Relaxed structures: Fm-3m SrO(100) on Pnma ScAlO3(001)

6 cells of SrO(100) on 2 of ScAlO3(001), with [011] along [010]; the film is strained by −1.4% and −4.3% in the plane and +1.7% along its normal. The learned potential PET-MAD placed the film on the substrate, for up to three pairs of terminations. DFT then relaxed up to 6 Å on each side of the interface, with the rest of the substrate held and the rest of the film rigid, and the same atoms of each slab alone.

The interface (32 Al, 138 O, 32 Sc and 42 Sr atoms), relaxed in r2SCAN+rVV10:
244
Lattice="0 7.1831 0 -10.4471 0 0 0 0 50.4" pbc="T T F"
O -9.596 3.776 6.644
O -4.373 3.776 6.644
O -9.599 7 6.644
O -4.376 7 6.644
O -8.007 1.795 6.946
O -2.783 1.795 6.946
Sc -5.337 5.388 7.321
Sc -0.114 5.388 7.321
Sc -10.104 1.795 7.375
Sc -4.88 1.795 7.375
Al -7.958 0.04 7.496
Al -2.734 0.04 7.496
Al -7.958 3.551 7.496
Al -2.734 3.551 7.496
O -7.473 5.387 7.514
O -2.249 5.387 7.514
O -6.29 0.437 8.387
O -1.067 0.437 8.387
O -6.289 3.155 8.386
O -1.066 3.155 8.386
O -8.821 0.362 9.077
O -3.597 0.362 9.077
O -8.818 3.233 9.079
O -3.594 3.233 9.079
O -10.2 5.387 9.318
O -4.976 5.387 9.318
Sc -7.463 1.796 9.783
Sc -2.239 1.796 9.783
Al -5.241 0.008 9.906
Al -0.017 0.008 9.906
Al -5.241 3.584 9.906
Al -0.018 3.584 9.906
Sc -8.224 5.386 10.088
Sc -3.001 5.386 10.088
O -5.457 1.796 10.511
O -0.234 1.796 10.511
O -6.808 4.054 10.875
O -1.584 4.054 10.875
O -6.808 6.722 10.874
O -1.584 6.722 10.874
O -9.431 4.051 11.451
O -4.208 4.051 11.451
O -9.432 6.725 11.45
O -4.208 6.725 11.45
O -8.06 1.796 11.801
O -2.837 1.796 11.801
Sc -5.588 5.387 12.282
Sc -0.365 5.387 12.282
Al -7.835 0 12.386
Al -2.612 0 12.386
Al -7.835 3.592 12.386
Al -2.612 3.592 12.386
Sc -10.082 1.796 12.49
Sc -4.859 1.796 12.49
O -7.61 5.387 12.972
O -2.387 5.387 12.972
O -6.241 0.435 13.327
O -1.018 0.435 13.327
O -6.241 3.157 13.327
O -1.018 3.157 13.327
O -8.853 0.435 13.908
O -3.63 0.435 13.908
O -8.853 3.157 13.908
O -3.63 3.157 13.908
O -10.222 5.387 14.264
O -4.999 5.387 14.264
Sc -7.47 1.796 14.745
Sc -2.247 1.796 14.745
Al -5.223 0 14.849
Al 0 0 14.849
Al -5.223 3.592 14.849
Al 0 3.592 14.849
Sc -8.2 5.387 14.953
Sc -2.977 5.387 14.953
O -5.449 1.796 15.434
O -0.225 1.796 15.434
O -6.817 4.026 15.79
O -1.594 4.026 15.79
O -6.817 6.748 15.79
O -1.594 6.748 15.79
O -9.429 4.026 16.371
O -4.206 4.026 16.371
O -9.429 6.748 16.371
O -4.206 6.748 16.371
O -8.06 1.796 16.727
O -2.837 1.796 16.727
Sc -5.588 5.387 17.208
Sc -0.365 5.387 17.208
Al -7.835 0 17.312
Al -2.612 0 17.312
Al -7.835 3.592 17.312
Al -2.612 3.592 17.312
Sc -10.082 1.796 17.416
Sc -4.859 1.796 17.416
O -7.61 5.387 17.897
O -2.387 5.387 17.897
O -6.241 0.435 18.253
O -1.018 0.435 18.253
O -6.241 3.157 18.253
O -1.018 3.157 18.253
O -8.853 0.435 18.834
O -3.63 0.435 18.834
O -8.853 3.157 18.834
O -3.63 3.157 18.834
O -10.222 5.387 19.189
O -4.999 5.387 19.189
Sc -7.47 1.796 19.671
Sc -2.247 1.796 19.671
Al -5.223 0 19.775
Al 0 0 19.775
Al -5.223 3.592 19.775
Al 0 3.592 19.775
Sc -8.2 5.387 19.878
Sc -2.977 5.387 19.878
O -5.449 1.796 20.36
O -0.225 1.796 20.36
O -1.621 4.028 20.666
O -6.808 4.055 20.731
O -6.808 6.72 20.731
O -1.622 6.747 20.666
O -4.22 4.025 21.317
O -9.391 4.052 21.282
O -9.391 6.723 21.282
O -4.22 6.75 21.318
O -8.047 1.796 21.677
O -2.862 1.796 21.66
Sc -5.638 5.387 22.029
Sc -0.371 5.387 22.114
Al -2.609 0.026 22.259
Sc -10.062 1.796 22.305
Al -7.854 3.624 22.287
Al -2.609 3.566 22.26
Al -7.854 7.151 22.287
Sc -4.825 1.796 22.36
O -2.385 5.388 22.788
O -7.541 5.388 22.915
O -0.932 0.329 22.953
O -0.932 3.263 22.952
O -6.213 0.413 23.135
O -6.212 3.179 23.135
O -3.624 0.381 23.846
O -8.876 0.451 23.811
O -8.876 3.142 23.812
O -3.625 3.208 23.845
O -10.189 5.387 24.226
Al -0.128 0.055 24.506
Al -0.129 3.537 24.506
Sc -7.405 1.796 24.624
Al -5.303 0.026 24.664
Al -5.303 3.566 24.664
O -4.806 5.388 24.809
Sc -2.703 5.389 24.765
Sc -8.127 5.387 25.091
O -0.265 1.795 25.194
O -5.275 1.796 25.274
Sc -2.399 1.796 25.296
O -1.623 3.865 25.514
O -1.621 6.911 25.514
O -6.927 3.742 25.566
O -6.928 7.032 25.566
O -9.12 5.387 26.926
O -2.525 1.796 27.318
Sr -0.655 3.589 27.748
Sr -0.654 7.181 27.747
Sr -7.534 0.03 27.983
Sr -7.534 3.561 27.983
Sr -4.205 3.612 28.061
Sr -4.205 7.162 28.061
O -9.357 1.794 28.158
O -2.397 5.387 28.188
O -5.851 5.387 28.321
O -5.865 1.795 28.356
Sr -9.349 1.795 30.593
O -0.64 3.594 30.595
Sr -2.373 5.387 30.611
O -0.64 7.179 30.598
O -4.086 0.043 30.656
Sr -5.894 1.795 30.723
Sr -2.36 1.795 30.742
O -4.086 3.547 30.656
O -7.651 3.639 30.705
Sr -5.864 5.387 30.71
O -7.651 7.134 30.705
Sr -9.364 5.387 30.792
Sr -7.607 -0.001 33.295
Sr -4.124 -0.001 33.295
Sr -0.642 -0.001 33.295
O -9.348 1.795 33.295
O -5.866 1.795 33.295
O -2.383 1.795 33.295
Sr -7.607 3.591 33.295
Sr -4.124 3.591 33.295
Sr -0.642 3.591 33.295
O -9.348 5.387 33.295
O -5.866 5.387 33.295
O -2.383 5.387 33.295
O -7.607 -0.001 35.913
O -4.124 -0.001 35.913
O -0.642 -0.001 35.913
Sr -9.348 1.795 35.913
Sr -5.866 1.795 35.913
Sr -2.383 1.795 35.913
O -7.607 3.591 35.913
O -4.124 3.591 35.913
O -0.642 3.591 35.913
Sr -9.348 5.387 35.913
Sr -5.866 5.387 35.913
Sr -2.383 5.387 35.913
Sr -7.607 -0.001 38.53
Sr -4.124 -0.001 38.53
Sr -0.642 -0.001 38.53
O -9.348 1.795 38.53
O -5.866 1.795 38.53
O -2.383 1.795 38.53
Sr -7.607 3.591 38.53
Sr -4.124 3.591 38.53
Sr -0.642 3.591 38.53
O -9.348 5.387 38.53
O -5.866 5.387 38.53
O -2.383 5.387 38.53
O -7.607 0.001 41.141
O -4.125 0.001 41.141
O -0.642 0.001 41.141
Sr -9.348 1.796 41.148
Sr -5.865 1.796 41.148
Sr -2.383 1.796 41.148
O -7.607 3.592 41.141
O -4.125 3.592 41.141
O -0.642 3.592 41.141
Sr -9.348 5.388 41.148
Sr -5.865 5.388 41.148
Sr -2.383 5.388 41.148
O -9.349 1.792 43.66
O -5.866 1.792 43.66
O -2.384 1.792 43.66
Sr -7.606 3.59 43.749
Sr -4.124 3.59 43.749
Sr -0.642 3.59 43.749
O -9.349 5.384 43.66
O -5.866 5.384 43.66
O -2.384 5.384 43.66
Sr -7.606 7.182 43.749
Sr -4.124 7.182 43.749
Sr -0.642 7.182 43.749

The strained slab of Fm-3m SrO(100) alone (42 O and 42 Sr atoms), relaxed in r2SCAN+rVV10:
84
Lattice="0 7.1831 0 -10.4471 0 0 0 0 28.8" pbc="T T F"
Sr -7.599 3.591 6.589
Sr -4.117 3.59 6.587
Sr -0.635 3.591 6.589
Sr -7.599 7.182 6.588
Sr -4.117 7.182 6.588
Sr -0.635 7.182 6.588
O -9.341 1.794 6.656
O -5.858 1.794 6.656
O -2.376 1.794 6.656
O -9.341 5.386 6.656
O -5.858 5.386 6.656
O -2.376 5.386 6.656
O -7.599 -0.001 9.151
O -4.117 -0.001 9.151
O -0.635 -0.001 9.151
Sr -9.341 1.795 9.179
Sr -5.858 1.795 9.179
Sr -2.376 1.795 9.178
O -7.599 3.591 9.15
O -4.117 3.591 9.151
O -0.635 3.591 9.15
Sr -9.341 5.387 9.178
Sr -5.858 5.387 9.178
Sr -2.376 5.387 9.178
Sr -7.599 0 11.785
Sr -4.116 0 11.785
Sr -0.634 0 11.785
O -9.34 1.796 11.785
O -5.857 1.796 11.785
O -2.375 1.796 11.785
Sr -7.599 3.591 11.785
Sr -4.116 3.591 11.785
Sr -0.634 3.591 11.785
O -9.34 5.387 11.785
O -5.857 5.387 11.785
O -2.375 5.387 11.785
O -7.599 0 14.403
O -4.116 0 14.403
O -0.634 0 14.403
Sr -9.34 1.796 14.403
Sr -5.857 1.796 14.403
Sr -2.375 1.796 14.403
O -7.599 3.591 14.403
O -4.116 3.591 14.403
O -0.634 3.591 14.403
Sr -9.34 5.387 14.403
Sr -5.857 5.387 14.403
Sr -2.375 5.387 14.403
Sr -7.599 0 17.021
Sr -4.116 0 17.021
Sr -0.634 0 17.021
O -9.34 1.796 17.021
O -5.857 1.796 17.021
O -2.375 1.796 17.021
Sr -7.599 3.591 17.021
Sr -4.116 3.591 17.021
Sr -0.634 3.591 17.021
O -9.34 5.387 17.021
O -5.857 5.387 17.021
O -2.375 5.387 17.021
O -7.599 0.001 19.631
O -4.116 0.001 19.631
O -0.634 0.001 19.631
Sr -9.339 1.796 19.638
Sr -5.857 1.796 19.638
Sr -2.375 1.796 19.638
O -7.599 3.593 19.631
O -4.116 3.593 19.631
O -0.634 3.593 19.631
Sr -9.339 5.388 19.638
Sr -5.857 5.388 19.638
Sr -2.375 5.388 19.638
O -9.34 1.792 22.151
O -5.858 1.792 22.151
O -2.376 1.792 22.151
Sr -7.598 3.591 22.239
Sr -4.116 3.591 22.239
Sr -0.634 3.591 22.239
O -9.34 5.384 22.151
O -5.858 5.384 22.151
O -2.376 5.384 22.151
Sr -7.598 7.182 22.239
Sr -4.116 7.182 22.239
Sr -0.634 7.182 22.239
